Relaxed point defects in CaPbS2 (P4/mmm)

Each is one defect in a periodic cell, named by the atoms that it adds and removes. Nearby atoms may have rearranged, and its site needn't be the most stable one. Unless it was free, the lattice is the bulk crystal's, which may come from another functional.

One S vacancy (Ca16Pb16S31), relaxed in r2SCAN+rVV10:
63
Lattice="-8.2461 -8.2461 0 8.2461 -8.2461 0 0 24.7384 11.6482" pbc="T T T"
Ca 0 -12.375 0.006
S -2.065 -10.311 0.002
S 2.065 -10.311 0.002
Ca -4.129 -8.246 0.006
Ca 0 -8.246 0.03
Ca 4.129 -8.246 0.006
S -2.065 -6.181 0.002
S 2.065 -6.181 0.002
Ca -4.123 -4.123 0.034
Ca 0 -4.117 0.006
Ca 4.123 -4.123 0.034
S 0 -8.246 2.912
Pb -2.078 -6.169 2.912
Pb 2.078 -6.169 2.912
S -4.123 -4.123 2.912
S 0 -4.109 2.912
S 4.123 -4.123 2.912
Pb -6.169 -2.078 2.912
Pb 6.169 -2.078 2.912
Pb -1.942 -1.942 2.912
Pb 1.942 -1.942 2.912
S -4.109 0 2.912
S 4.109 0 2.912
Pb -1.942 1.942 2.912
Pb 1.942 1.942 2.912
S 0 4.109 2.912
Ca 0 -4.117 5.818
S -2.045 -2.045 5.828
S 2.045 -2.045 5.828
Ca -4.117 0 5.818
Ca 4.117 0 5.818
S -2.045 2.045 5.828
S 2.045 2.045 5.828
S -6.181 2.065 5.822
S 6.181 2.065 5.822
Ca -4.123 4.123 5.79
Ca 0 4.117 5.818
Ca 4.123 4.123 5.79
S -2.065 6.181 5.822
S 2.065 6.181 5.822
Ca 0 8.246 5.794
Ca 0 0 5.975
S 0 4.123 8.736
Pb -2.07 6.177 8.723
Pb 2.07 6.177 8.723
S -4.123 8.246 8.736
S 0 8.246 8.695
S 4.123 8.246 8.736
Pb -6.177 10.316 8.749
Pb -2.07 10.316 8.723
Pb 2.07 10.316 8.723
Pb 6.177 10.316 8.749
S -4.123 12.369 8.736
S 0 12.369 8.736
S 4.123 12.369 8.736
Pb -2.07 14.423 8.749
Pb 2.07 14.423 8.749
S 0 16.492 8.777
Ca 0 8.246 11.497
S -2.045 10.292 11.645
S 2.045 10.292 11.645
S -6.201 14.447 11.645
S 6.201 14.447 11.645
